Relaxed structures from a DFT study of Sb on C's site in SiC (P63mc)

They can include metastable forms and reference structures, such as a clean host or a free molecule. Learned potentials proposed many of the starting structures, and made any amorphous part.

A periodic cell (C47SbSi48, charge +3, atomic moments summing to 1.2 μB), relaxed in r2SCAN:
96
Lattice="0 0 10.0772 9.2335 5.3309 0 0 10.6619 0" pbc="T T T"
Si 0.003 5.332 -0.001
Si 6.157 5.331 0.002
Si 1.546 7.979 0.007
Si 4.603 8.001 0.006
Si 6.146 10.675 0.006
Si 7.692 13.311 0.008
C 1.601 2.701 1.79
C 7.659 8.021 1.821
C 0.004 10.617 1.823
C 4.634 2.675 1.88
C 0.004 5.326 1.894
C 3.095 5.34 1.88
C 6.166 5.335 1.897
C 1.541 7.985 1.888
C 4.611 8.004 1.887
C 3.075 10.666 1.893
C 6.148 10.668 1.887
C 7.699 13.317 1.888
Si 0.028 1.793 2.068
Si 4.625 4.446 2.509
Si 1.561 4.46 2.484
Si 0.002 7.103 2.515
Si 3.082 7.111 2.507
Si 6.14 7.113 2.498
Si 1.547 9.756 2.496
Si 4.614 9.777 2.514
Si 7.684 9.788 2.495
Si 3.104 12.447 2.483
Si 6.16 12.439 2.507
Si 7.692 15.087 2.5
C 4.622 4.445 4.406
C 1.577 4.508 4.399
C 3.072 7.116 4.398
C 6.076 7.108 4.408
Sb 9.22 7.098 4.387
C 1.563 9.721 4.407
C 4.607 9.775 4.411
C 7.662 9.82 4.407
C 3.15 12.438 4.398
C 6.158 12.427 4.398
C 9.23 12.429 4.411
C 7.654 15.03 4.409
Si 3.122 5.38 5.04
Si 1.544 7.937 5.05
Si 4.551 8.014 5.047
Si 6.105 10.696 5.049
Si 4.679 13.341 5.04
Si 7.676 13.261 5.047
Si 0.001 5.337 5.051
Si 6.143 5.322 5.052
Si 3.082 10.658 5.051
Si 1.909 2.881 5.178
Si 7.329 8.189 5.207
Si 9.215 15.583 5.207
C -0.001 5.331 6.924
C 3.088 5.34 6.918
C 6.152 5.327 6.925
C 1.537 7.983 6.929
C 4.602 8.002 6.929
C 3.078 10.659 6.924
C 6.144 10.665 6.928
C 4.63 13.329 6.918
C 7.693 13.309 6.929
C 1.567 2.68 6.979
C 7.649 8.018 7.008
C 9.23 15.936 7.011
Si 3.14 3.588 7.589
Si 1.545 6.209 7.567
Si 4.622 6.23 7.569
Si 7.671 6.203 7.574
Si 3.065 8.882 7.57
Si 6.098 8.915 7.61
Si 9.229 8.909 7.566
Si 1.558 11.531 7.566
Si 7.688 11.538 7.571
Si 4.612 11.558 7.567
Si 9.232 14.148 7.612
Si 6.169 14.212 7.569
C 0.004 3.557 9.444
C 3.121 3.578 9.44
C 1.544 11.551 9.444
C 1.546 6.21 9.454
C 4.627 6.229 9.455
C 7.695 6.218 9.451
C 0.002 8.841 9.467
C 3.069 8.886 9.457
C 6.121 8.906 9.465
C 7.692 11.54 9.458
C 4.613 11.559 9.454
C 6.171 14.218 9.455
Si 1.585 2.691 9.998
Si 7.665 8.016 10.01
Si 0.003 10.624 10.011
Si 3.093 5.344 10.075
Si 3.08 10.662 10.076
Si 4.637 13.332 10.075

A periodic cell (C47SbSi48, charge +2, atomic moments summing to 0.6 μB), relaxed in r2SCAN:
96
Lattice="0 0 10.0772 9.2335 5.3309 0 0 10.6619 0" pbc="T T T"
Si 0.003 5.327 -0.001
Si 3.096 5.343 0.005
Si 6.162 5.333 0.001
Si 1.544 7.979 0.004
Si 4.603 8.003 0.004
Si 6.144 10.674 0.003
Si 4.637 13.336 0.005
Si 7.695 13.309 0.004
C 1.592 2.695 1.795
C 7.646 8.023 1.796
C 0 10.605 1.796
C 0.003 5.322 1.894
C 3.093 5.339 1.886
C 6.165 5.335 1.895
C 1.539 7.984 1.887
C 4.608 8.005 1.885
C 3.072 10.667 1.893
C 6.146 10.666 1.886
C 4.632 13.335 1.887
C 7.697 13.313 1.886
Si 0.005 1.778 2.076
Si 3.095 1.787 2.497
Si 4.625 4.446 2.515
Si 1.558 4.452 2.498
Si 0.001 7.099 2.515
Si 3.08 7.11 2.51
Si 6.141 7.117 2.496
Si 1.538 9.759 2.492
Si 4.61 9.777 2.514
Si 7.683 9.778 2.491
Si 6.158 12.438 2.51
Si 7.695 15.085 2.498
C 4.626 4.448 4.41
C 1.593 4.52 4.408
C 3.075 7.12 4.4
C 6.067 7.111 4.407
Sb 9.231 7.106 4.395
C 1.561 9.723 4.406
C 4.604 9.778 4.41
C 7.662 9.817 4.406
C 3.167 12.446 4.407
C 6.161 12.427 4.4
C 9.231 12.425 4.411
C 7.651 15.02 4.408
Si 0.009 5.33 5.048
Si 6.146 5.323 5.048
Si 3.118 5.378 5.042
Si 1.544 7.937 5.047
Si 4.548 8.016 5.045
Si 3.078 10.67 5.048
Si 6.105 10.696 5.047
Si 4.675 13.339 5.042
Si 7.676 13.258 5.044
Si 1.882 2.868 5.191
Si 7.326 8.182 5.202
Si 9.206 15.584 5.201
C 0.003 5.33 6.923
C 3.096 5.343 6.925
C 6.157 5.33 6.924
C 1.541 7.981 6.926
C 4.603 8.005 6.927
C 3.079 10.663 6.923
C 6.145 10.668 6.926
C 4.637 13.335 6.925
C 7.696 13.308 6.927
C 1.597 2.698 7.009
C 7.649 8.021 7.003
C -0.001 10.605 7.004
Si 0.008 3.573 7.565
Si 3.137 3.587 7.603
Si 1.55 6.207 7.567
Si 4.624 6.231 7.567
Si 7.676 6.206 7.569
Si 0.001 8.817 7.606
Si 3.066 8.886 7.567
Si 6.099 8.917 7.605
Si 1.559 11.545 7.564
Si 7.691 11.537 7.567
Si 4.612 11.564 7.566
Si 6.171 14.214 7.567
C 0.003 3.556 9.44
C 7.695 6.218 9.442
C 1.544 11.55 9.44
C 3.127 3.581 9.456
C 1.548 6.208 9.456
C 4.629 6.231 9.456
C 0.003 8.836 9.455
C 3.068 8.887 9.456
C 6.117 8.91 9.455
C 7.693 11.538 9.456
C 4.612 11.561 9.456
C 6.173 14.218 9.456
Si 1.583 2.69 10.008
Si 7.659 8.018 10.007
Si 0.002 10.618 10.008
Si 3.076 10.665 10.076

A periodic cell (C91SbSi92, charge +1), relaxed in r2SCAN:
184
Lattice="1.5389 7.9964 10.0772 10.7724 7.9964 0 -9.2335 10.6619 0" pbc="T T T"
Si 6.154 5.341 0.009
Si -4.617 7.997 -0.001
Si -1.545 7.982 0.013
Si 1.544 7.983 0.013
Si -3.082 10.655 0.002
Si -0.003 10.651 0.007
Si 3.075 10.657 0
Si -4.618 13.328 0.003
Si -1.54 13.323 0.004
Si 1.544 13.324 0.004
Si 4.627 13.32 0.007
Si 3.084 15.991 0.002
C 1.586 2.691 1.793
C 9.184 10.687 1.791
C 1.538 18.6 1.792
C -0.001 5.322 1.894
C 3.089 5.333 1.881
C -4.623 7.996 1.885
C -1.543 7.987 1.894
C 1.542 7.988 1.895
C 4.622 7.999 1.884
C 7.699 7.996 1.891
C -6.162 10.664 1.893
C -3.081 10.656 1.888
C -0.005 10.656 1.889
C 3.071 10.658 1.885
C 6.147 10.663 1.876
C -4.609 13.329 1.887
C -1.536 13.32 1.886
C 1.54 13.32 1.888
C 4.618 13.319 1.889
C 7.684 13.329 1.879
C -3.072 15.997 1.892
C 0.001 15.978 1.879
C 3.078 15.983 1.886
Si 10.771 9.771 2.092
Si -1.556 4.449 2.5
Si 1.554 4.449 2.501
Si -3.087 7.11 2.517
Si -0.001 7.104 2.521
Si 3.088 7.111 2.516
Si 6.157 7.109 2.52
Si -4.621 9.771 2.518
Si -1.543 9.766 2.518
Si 1.534 9.768 2.517
Si 4.609 9.774 2.511
Si 7.679 9.778 2.498
Si -6.142 12.445 2.504
Si -3.071 12.432 2.515
Si 0.002 12.432 2.518
Si 3.077 12.432 2.517
Si 6.152 12.435 2.516
Si -4.609 15.106 2.517
Si -1.539 15.093 2.514
Si 1.539 15.093 2.516
Si 4.618 15.093 2.515
Si 0 17.748 2.5
Si 3.077 17.751 2.503
C 1.593 4.523 4.409
C -0.002 7.109 4.411
C 3.095 7.138 4.408
C -4.623 9.775 4.41
C -1.543 9.768 4.408
C 1.526 9.771 4.408
C 4.582 9.778 4.405
C 7.599 9.774 4.407
C -6.061 12.445 4.412
C -3.045 12.422 4.407
C 0.007 12.429 4.41
C 3.075 12.431 4.41
C 6.149 12.436 4.412
C 9.178 12.519 4.408
C -4.603 15.108 4.412
C -1.555 15.069 4.408
C 1.539 15.084 4.413
C 4.633 15.072 4.408
C 7.676 15.135 4.409
C -0.044 17.677 4.411
C 3.119 17.681 4.412
C -3.077 17.768 4.413
Sb 1.538 20.432 4.412
Si -0.002 5.343 5.039
Si -1.543 7.999 5.033
Si 1.539 8 5.031
Si 4.624 8.01 5.034
Si -3.078 10.651 5.033
Si -0.007 10.656 5.03
Si 3.056 10.659 5.031
Si 6.088 10.664 5.035
Si -4.543 13.329 5.038
Si -1.528 13.307 5.034
Si 1.54 13.312 5.035
Si 4.613 13.313 5.035
Si 7.652 13.384 5.038
Si -0.028 15.922 5.039
Si 3.106 15.924 5.04
Si -6.112 16.05 5.035
Si -3.07 15.991 5.039
Si 6.145 16.002 5.038
Si -1.549 18.649 5.043
Si 4.624 18.652 5.044
Si 8.895 10.855 5.179
Si -7.358 13.522 5.181
Si 1.537 18.265 5.183
C 1.539 7.991 6.915
C -3.086 10.655 6.917
C -0.008 10.657 6.915
C 3.073 10.661 6.917
C 6.148 10.663 6.925
C -4.602 13.329 6.93
C -1.536 13.323 6.919
C 1.54 13.322 6.923
C 4.616 13.326 6.921
C 7.682 13.335 6.93
C 10.769 13.323 6.918
C -6.138 15.998 6.924
C -3.071 15.992 6.927
C -0.001 15.973 6.933
C 3.079 15.975 6.933
C 6.148 15.996 6.925
C 9.227 15.987 6.919
C -4.608 18.661 6.92
C -1.537 18.654 6.927
C 4.613 18.656 6.926
C 1.537 18.597 7.012
C -0.049 21.35 7.009
C 3.128 21.35 7.01
Si -0.006 8.879 7.536
Si 3.081 8.882 7.537
Si -1.552 11.549 7.534
Si 1.533 11.547 7.538
Si 4.615 11.553 7.541
Si -7.689 16.871 7.536
Si 7.655 11.573 7.615
Si -3.067 14.216 7.559
Si 0 14.199 7.561
Si 3.079 14.201 7.562
Si 6.148 14.223 7.559
Si 9.228 14.216 7.556
Si 1.539 16.827 7.618
Si -4.605 16.889 7.559
Si -1.535 16.873 7.561
Si 4.613 16.876 7.562
Si 7.691 16.878 7.553
Si -3.078 19.549 7.559
Si -0.015 19.536 7.577
Si 3.09 19.536 7.577
Si 6.157 19.546 7.555
Si 1.539 22.225 7.573
Si 4.661 22.233 7.613
C 3.08 8.882 9.427
C 1.537 11.55 9.428
C -1.566 11.561 9.414
C 4.638 11.563 9.42
C 7.696 16.88 9.448
C 10.769 16.876 9.426
C 6.149 19.544 9.447
C 3.081 24.845 9.417
C -3.078 14.219 9.451
C -0.001 14.205 9.455
C 3.078 14.206 9.456
C 6.157 14.221 9.451
C 9.235 14.214 9.451
C -4.614 16.885 9.453
C -1.537 16.876 9.454
C 1.538 16.855 9.489
C 4.613 16.877 9.454
C -3.077 19.548 9.453
C -0.004 19.54 9.462
C 3.074 19.542 9.461
C -1.549 22.223 9.485
C 1.539 22.205 9.457
C 4.636 22.214 9.483
Si 1.539 7.955 10.001
Si -0.036 10.678 10
Si 3.109 10.679 10.003
Si -1.546 13.328 10.068
Si 1.539 13.319 10.075
Si 4.624 13.33 10.07
Si 6.157 15.995 10.074
Si 9.235 15.992 10.07
Si -4.618 18.66 10.073
Si 7.686 18.658 10.064
Si 1.539 23.98 10.069

A periodic cell (C91SbSi92, charge -1), relaxed in r2SCAN:
184
Lattice="1.5389 7.9964 10.0772 10.7724 7.9964 0 -9.2335 10.6619 0" pbc="T T T"
Si -0.004 5.323 0.001
Si 6.152 5.343 0.011
Si -4.62 8.002 0.002
Si -1.54 7.99 0.002
Si 1.528 7.99 0.001
Si -3.084 10.662 0.009
Si 3.072 10.662 0.005
Si -4.619 13.332 0.003
Si -1.544 13.328 0.006
Si 4.623 13.327 0.007
Si 3.082 15.993 0.001
C 1.58 2.692 1.801
C 9.185 10.686 1.8
C 1.537 18.605 1.788
C -0.002 5.321 1.898
C 3.089 5.333 1.884
C -4.63 7.999 1.888
C -1.548 7.988 1.893
C 1.538 7.989 1.891
C 4.62 7.999 1.885
C 7.694 8.001 1.872
C -6.16 10.67 1.878
C -3.085 10.658 1.895
C -0.006 10.654 1.885
C 3.073 10.657 1.89
C 6.144 10.664 1.876
C -4.609 13.332 1.887
C -1.537 13.326 1.889
C 1.538 13.318 1.877
C 4.614 13.322 1.89
C 7.681 13.329 1.882
C -3.069 16 1.894
C 0.002 15.98 1.873
C 3.074 15.984 1.879
Si 10.77 9.774 2.15
Si -1.556 4.446 2.506
Si 1.551 4.447 2.508
Si -3.093 7.112 2.518
Si -0.005 7.105 2.519
Si 3.083 7.113 2.515
Si 6.161 7.112 2.522
Si -4.628 9.774 2.523
Si -1.544 9.768 2.517
Si 1.531 9.769 2.516
Si 4.608 9.774 2.516
Si 7.678 9.776 2.502
Si -6.144 12.445 2.508
Si -3.07 12.436 2.52
Si 0.001 12.432 2.515
Si 3.073 12.434 2.518
Si 6.147 12.438 2.519
Si -4.605 15.108 2.52
Si -1.531 15.099 2.532
Si 1.538 15.089 2.516
Si 4.608 15.099 2.531
Si -0.007 17.752 2.505
Si 3.082 17.754 2.51
C 1.59 4.519 4.41
C -0.005 7.108 4.411
C 3.092 7.137 4.408
C -4.619 9.775 4.413
C -1.543 9.767 4.409
C 1.525 9.769 4.408
C 4.584 9.776 4.408
C 7.598 9.776 4.407
C -6.057 12.449 4.411
C -3.044 12.424 4.41
C 0.006 12.424 4.408
C 3.076 12.426 4.411
C 6.146 12.438 4.412
C 9.182 12.513 4.408
C -4.595 15.112 4.412
C -1.535 15.074 4.42
C 1.539 15.05 4.391
C 4.614 15.076 4.418
C 7.669 15.133 4.41
C -0.087 17.689 4.374
C 3.162 17.69 4.379
C -3.081 17.772 4.414
Sb 1.542 20.277 4.477
Si -0.004 5.337 5.035
Si -1.55 7.996 5.03
Si 1.537 7.998 5.028
Si 4.624 8.007 5.035
Si -3.081 10.651 5.032
Si -0.01 10.657 5.029
Si 3.057 10.658 5.031
Si 6.094 10.667 5.036
Si -4.546 13.332 5.039
Si -1.523 13.315 5.034
Si 1.54 13.309 5.031
Si 4.608 13.321 5.035
Si 7.653 13.379 5.038
Si -6.11 16.043 5.035
Si -3.054 15.993 5.039
Si 6.128 16.001 5.036
Si -1.542 18.646 5.036
Si 4.619 18.65 5.037
Si 0.031 15.96 5.071
Si 3.047 15.959 5.071
Si 8.921 10.839 5.169
Si 3.39 21.504 5.17
Si 1.536 18.021 5.28
C 1.538 7.991 6.913
C -3.09 10.655 6.916
C -0.01 10.657 6.915
C 3.069 10.659 6.917
C 6.146 10.664 6.925
C -4.597 13.332 6.932
C -1.539 13.314 6.919
C 1.536 13.322 6.925
C 4.615 13.316 6.921
C 7.677 13.343 6.931
C 10.766 13.325 6.916
C -6.138 16.004 6.923
C -3.078 15.996 6.927
C 6.149 15.997 6.925
C 9.228 15.99 6.915
C -4.608 18.666 6.92
C -1.533 18.656 6.929
C 4.607 18.659 6.927
C -0.036 15.953 6.962
C 3.109 15.953 6.96
C -0.055 21.36 7.007
C 3.132 21.361 7.007
C 1.535 18.644 7.056
Si -0.007 8.88 7.535
Si 3.081 8.883 7.537
Si -1.557 11.547 7.533
Si 1.53 11.55 7.539
Si 4.614 11.55 7.539
Si 1.536 16.829 7.531
Si -7.691 16.871 7.534
Si 7.686 16.881 7.546
Si 7.655 11.579 7.605
Si -3.061 14.219 7.558
Si -0.013 14.201 7.57
Si 3.085 14.202 7.568
Si 6.138 14.228 7.558
Si 9.226 14.219 7.551
Si -4.606 16.893 7.553
Si -1.539 16.868 7.567
Si 4.609 16.871 7.565
Si -0.003 19.548 7.584
Si 3.076 19.548 7.581
Si 6.15 19.549 7.553
Si -3.072 19.55 7.557
Si 1.538 22.217 7.566
Si 4.66 22.236 7.603
C 3.077 8.884 9.425
C 1.532 11.549 9.431
C -1.566 11.56 9.417
C 4.631 11.562 9.422
C 9.232 14.216 9.446
C -4.617 16.89 9.449
C 7.687 16.884 9.44
C 10.765 16.878 9.423
C 6.147 19.55 9.449
C 3.077 24.849 9.413
C -3.078 14.223 9.452
C -0.003 14.203 9.463
C 3.073 14.203 9.463
C 6.152 14.224 9.453
C -1.544 16.885 9.462
C 1.532 16.857 9.464
C 4.61 16.884 9.459
C -0.014 19.549 9.472
C 3.081 19.546 9.467
C -3.077 19.554 9.45
C -1.554 22.229 9.481
C 1.536 22.207 9.453
C 4.635 22.22 9.476
Si 1.536 7.959 10.007
Si -0.036 10.675 10.009
Si 3.101 10.677 10.011
Si -1.547 13.329 10.071
Si 4.619 13.33 10.073
Si 6.149 15.999 10.075
Si 9.227 15.996 10.061
Si 1.533 18.642 10.067
Si -4.617 18.667 10.066
Si 7.682 18.661 10.063
Si 3.082 21.32 10.076
Si 1.537 23.98 10.069

A periodic cell (C91SbSi92, atomic moments summing to 0.3 μB), relaxed in r2SCAN:
184
Lattice="1.5389 7.9964 10.0772 10.7724 7.9964 0 -9.2335 10.6619 0" pbc="T T T"
Si 6.153 5.343 0.009
Si -1.541 7.987 0.007
Si 1.536 7.988 0.007
Si -3.082 10.661 0.005
Si 3.074 10.661 0.002
Si -4.618 13.331 0.002
Si -1.542 13.327 0.004
Si 1.544 13.324 -0.001
Si 4.625 13.325 0.006
Si 3.084 15.993 -0.001
C 1.583 2.691 1.797
C 9.186 10.686 1.794
C 1.538 18.602 1.787
C -0.001 5.322 1.894
C 3.089 5.333 1.881
C -4.626 7.998 1.885
C -1.546 7.988 1.893
C 1.541 7.989 1.893
C 4.621 7.999 1.883
C 7.696 8 1.877
C -6.159 10.669 1.881
C -3.083 10.659 1.89
C -0.005 10.656 1.886
C 3.072 10.658 1.887
C 6.145 10.665 1.874
C -4.609 13.332 1.886
C -1.536 13.324 1.886
C 1.539 13.319 1.88
C 4.616 13.321 1.888
C 7.682 13.33 1.879
C -3.07 15.999 1.892
C 0.002 15.979 1.873
C 3.076 15.984 1.88
Si 10.77 9.772 2.125
Si -1.556 4.447 2.502
Si 1.553 4.448 2.503
Si -3.09 7.112 2.516
Si -0.003 7.106 2.518
Si 3.085 7.112 2.514
Si 6.159 7.112 2.519
Si -4.623 9.774 2.519
Si -1.543 9.768 2.516
Si 1.532 9.769 2.515
Si 4.608 9.775 2.512
Si 7.678 9.778 2.498
Si -6.142 12.446 2.505
Si -3.07 12.435 2.517
Si 0.002 12.433 2.515
Si 3.075 12.434 2.515
Si 6.149 12.437 2.516
Si -4.606 15.108 2.517
Si -1.535 15.097 2.523
Si 1.539 15.092 2.513
Si 4.614 15.097 2.522
Si -0.005 17.751 2.499
Si 3.082 17.753 2.504
C 1.59 4.52 4.407
C -0.004 7.108 4.409
C 3.093 7.138 4.406
C -4.619 9.776 4.41
C -1.543 9.768 4.407
C 1.525 9.77 4.407
C 4.582 9.777 4.405
C 7.597 9.777 4.406
C -6.057 12.45 4.41
C -3.044 12.424 4.408
C 0.006 12.428 4.408
C 3.076 12.429 4.409
C 6.149 12.437 4.411
C 9.18 12.514 4.406
C -4.599 15.112 4.41
C -1.546 15.07 4.413
C 1.539 15.068 4.398
C 4.625 15.073 4.411
C 7.673 15.135 4.408
C -0.074 17.681 4.385
C 3.15 17.685 4.388
C -3.081 17.772 4.411
Sb 1.54 20.327 4.451
Si -0.003 5.339 5.034
Si -1.547 7.998 5.029
Si 1.537 7.999 5.026
Si 4.623 8.009 5.032
Si -3.079 10.652 5.03
Si -0.009 10.657 5.027
Si 3.055 10.659 5.029
Si 6.089 10.665 5.033
Si -4.543 13.332 5.037
Si -1.526 13.311 5.032
Si 1.54 13.312 5.031
Si 4.612 13.317 5.032
Si 7.653 13.383 5.036
Si -6.111 16.047 5.033
Si -3.061 15.993 5.037
Si 6.136 16.002 5.034
Si -1.545 18.648 5.036
Si 4.624 18.653 5.037
Si -0.001 15.942 5.052
Si 3.079 15.943 5.052
Si 8.914 10.844 5.169
Si 1.537 18.1 5.246
Si 3.398 21.51 5.172
C 1.538 7.991 6.911
C -3.087 10.657 6.914
C -0.008 10.658 6.913
C 3.071 10.661 6.915
C 6.147 10.665 6.923
C -4.598 13.332 6.929
C -1.537 13.32 6.917
C 1.538 13.323 6.922
C 4.616 13.322 6.919
C 7.68 13.339 6.929
C 10.767 13.325 6.915
C -6.137 16.002 6.921
C -3.074 15.996 6.925
C -0.018 15.966 6.946
C 3.095 15.966 6.946
C 6.149 15.997 6.923
C 9.227 15.99 6.914
C -4.609 18.665 6.917
C -1.534 18.657 6.926
C 4.611 18.659 6.924
C 1.537 18.626 7.044
C -0.053 21.357 7.006
C 3.132 21.358 7.006
Si -0.007 8.88 7.533
Si 3.08 8.883 7.535
Si -1.554 11.549 7.532
Si 1.532 11.549 7.538
Si 4.614 11.553 7.539
Si -7.69 16.871 7.533
Si 7.689 16.881 7.547
Si 7.655 11.577 7.61
Si -3.063 14.22 7.558
Si -0.006 14.202 7.564
Si 3.082 14.203 7.563
Si 6.143 14.226 7.557
Si 9.227 14.219 7.551
Si 1.538 16.833 7.577
Si -4.605 16.892 7.554
Si -1.536 16.872 7.564
Si 4.612 16.874 7.563
Si -0.008 19.544 7.581
Si 3.084 19.544 7.579
Si 6.154 19.548 7.553
Si -3.075 19.551 7.556
Si 1.539 22.222 7.567
Si 4.662 22.236 7.607
C 3.079 8.883 9.424
C 1.534 11.549 9.428
C -1.566 11.56 9.415
C 4.634 11.562 9.42
C 9.233 14.215 9.446
C -4.615 16.888 9.449
C 7.691 16.882 9.441
C 10.767 16.877 9.422
C 6.149 19.548 9.447
C -3.076 19.552 9.45
C 3.079 24.847 9.412
C -3.077 14.221 9.45
C -0.001 14.205 9.458
C 3.076 14.206 9.458
C 6.154 14.223 9.451
C -1.539 16.882 9.458
C 1.536 16.856 9.477
C 4.612 16.882 9.456
C -0.008 19.547 9.467
C 3.079 19.545 9.464
C -1.552 22.227 9.483
C 1.538 22.206 9.453
C 4.637 22.218 9.478
Si 1.538 7.957 10.002
Si -0.035 10.676 10.003
Si 3.104 10.678 10.006
Si -1.546 13.328 10.068
Si 1.537 13.319 10.075
Si 4.621 13.33 10.069
Si -3.079 15.997 10.076
Si 6.153 15.998 10.073
Si 9.231 15.994 10.063
Si 1.535 18.645 10.075
Si -4.616 18.664 10.066
Si 7.684 18.659 10.062
Si 1.538 23.98 10.066

A periodic cell (C47SbSi48, charge +2, net moment 1 μB), relaxed in HSE06:
96
Lattice="0 0 10.0772 9.2335 5.3309 0 0 10.6619 0" pbc="T T T"
Si 0.003 5.328 -0.001
Si 3.096 5.344 0.005
Si 6.16 5.332 0.001
Si 1.545 7.979 0.005
Si 4.601 8.003 0.004
Si 6.144 10.675 0.004
Si 4.638 13.335 0.005
Si 7.694 13.309 0.004
C 1.592 2.696 1.793
C 7.646 8.022 1.795
C -0.001 10.605 1.796
C 0.003 5.324 1.895
C 3.091 5.339 1.887
C 6.163 5.334 1.897
C 1.539 7.987 1.889
C 4.609 8.004 1.886
C 3.074 10.667 1.894
C 6.148 10.665 1.888
C 4.631 13.333 1.887
C 7.697 13.314 1.887
Si 0.005 1.779 2.063
Si 3.094 1.787 2.496
Si 4.622 4.445 2.515
Si 1.557 4.451 2.497
Si 0.001 7.101 2.514
Si 3.079 7.111 2.509
Si 6.142 7.115 2.495
Si 1.537 9.762 2.49
Si 4.611 9.777 2.514
Si 7.685 9.776 2.489
Si 6.158 12.436 2.509
Si 7.694 15.086 2.497
Sb 0.004 1.776 4.386
C 4.623 4.446 4.41
C 1.592 4.52 4.407
C 3.073 7.124 4.399
C 6.07 7.108 4.406
C 1.556 9.736 4.405
C 4.606 9.776 4.41
C 7.672 9.805 4.404
C 3.164 12.446 4.407
C 6.162 12.422 4.398
C 9.231 12.427 4.411
C 7.648 15.021 4.407
Si 0.011 5.332 5.048
Si 6.143 5.321 5.05
Si 3.117 5.381 5.04
Si 1.542 7.943 5.046
Si 4.548 8.016 5.044
Si 3.081 10.67 5.048
Si 6.108 10.691 5.046
Si 4.676 13.336 5.04
Si 7.674 13.257 5.043
Si 1.886 2.871 5.194
Si 7.314 8.181 5.212
Si 9.198 15.578 5.21
C 0.003 5.331 6.924
C 3.093 5.343 6.924
C 6.155 5.329 6.925
C 1.54 7.985 6.925
C 4.605 8.004 6.926
C 3.08 10.662 6.924
C 6.148 10.666 6.925
C 4.635 13.332 6.923
C 7.695 13.31 6.926
C 1.596 2.697 7.011
C 7.653 8.018 7.007
C 9.232 15.939 7.009
Si 0.009 3.575 7.567
Si 3.138 3.587 7.603
Si 1.55 6.21 7.566
Si 4.622 6.23 7.567
Si 7.673 6.204 7.573
Si 0 8.817 7.607
Si 3.068 8.886 7.567
Si 6.099 8.917 7.607
Si 1.561 11.545 7.566
Si 7.692 11.539 7.567
Si 4.614 11.562 7.566
Si 6.169 14.212 7.567
C 0.004 3.556 9.443
C 7.695 6.218 9.446
C 1.544 11.551 9.443
C 3.13 3.583 9.456
C 1.548 6.208 9.455
C 4.629 6.231 9.456
C 0.003 8.834 9.457
C 3.068 8.888 9.456
C 6.116 8.911 9.456
C 7.694 11.538 9.456
C 4.613 11.561 9.455
C 6.173 14.218 9.456
Si 1.587 2.692 10.004
Si 7.658 8.019 10.004
Si 0.002 10.616 10.005
Si 3.077 10.665 10.076

A periodic cell (C47SbSi48, charge +1), relaxed in HSE06:
96
Lattice="0 0 10.0772 9.2335 5.3309 0 0 10.6619 0" pbc="T T T"
Si 0.002 5.325 0.001
Si 3.095 5.341 0.006
Si 6.162 5.333 0.001
Si 1.542 7.977 0.005
Si 4.601 8.005 0.005
Si 3.074 10.665 0.001
Si 6.141 10.673 0.005
Si 4.635 13.335 0.006
Si 7.695 13.308 0.005
C 1.589 2.693 1.798
C 7.645 8.024 1.797
C 0 10.604 1.797
C 4.629 2.673 1.887
C 0 5.321 1.895
C 3.091 5.337 1.887
C 6.164 5.335 1.895
C 1.539 7.981 1.887
C 4.605 8.004 1.886
C 3.07 10.666 1.895
C 6.143 10.668 1.887
C 7.696 13.312 1.886
Si 9.232 7.107 2.089
Si 3.093 1.786 2.503
Si 1.555 4.449 2.503
Si 4.624 4.446 2.518
Si -0.001 7.098 2.519
Si 3.077 7.107 2.517
Si 6.139 7.117 2.503
Si 1.537 9.753 2.503
Si 4.608 9.777 2.519
Si 7.677 9.781 2.503
Si 6.155 12.438 2.517
Si 7.695 15.084 2.503
Sb 0.001 1.777 4.403
C 4.628 4.448 4.412
C 1.593 4.519 4.41
C 0 7.094 4.412
C 3.079 7.107 4.404
C 6.062 7.117 4.41
C 1.58 9.686 4.41
C 4.605 9.78 4.412
C 7.639 9.851 4.41
C 3.172 12.446 4.41
C 6.156 12.439 4.404
C 7.656 15.018 4.41
Si 0.001 5.331 5.042
Si 6.156 5.33 5.042
Si 3.123 5.377 5.039
Si 1.558 7.934 5.039
Si 4.556 8.012 5.039
Si 3.079 10.661 5.042
Si 6.112 10.708 5.038
Si 4.68 13.342 5.039
Si 7.678 13.266 5.039
Si 1.88 2.861 5.18
Si 7.356 8.193 5.18
Si 0.002 10.269 5.18
C 0.001 5.329 6.923
C 3.095 5.341 6.926
C 6.158 5.331 6.923
C 1.541 7.976 6.927
C 4.601 8.005 6.927
C 3.077 10.663 6.923
C 6.14 10.672 6.926
C 4.635 13.336 6.926
C 7.695 13.308 6.927
C 1.594 2.696 7.006
C 7.641 8.027 7.006
C 0.001 10.599 7.005
Si 0.002 3.57 7.561
Si 3.134 3.585 7.6
Si 1.549 6.207 7.564
Si 4.625 6.232 7.564
Si 7.682 6.211 7.56
Si 0.002 8.822 7.601
Si 3.065 8.884 7.564
Si 6.104 8.916 7.601
Si 1.555 11.542 7.561
Si 7.689 11.538 7.564
Si 4.612 11.563 7.564
Si 6.172 14.215 7.564
C 0.002 3.556 9.441
C 7.696 6.219 9.441
C 1.542 11.55 9.441
C 3.125 3.58 9.456
C 1.547 6.206 9.456
C 4.628 6.231 9.456
C 0.003 8.834 9.456
C 3.066 8.887 9.456
C 6.113 8.911 9.456
C 7.692 11.537 9.456
C 4.61 11.562 9.456
C 6.173 14.218 9.456
Si 1.58 2.688 10.011
Si 7.656 8.019 10.011
Si 0.001 10.616 10.011
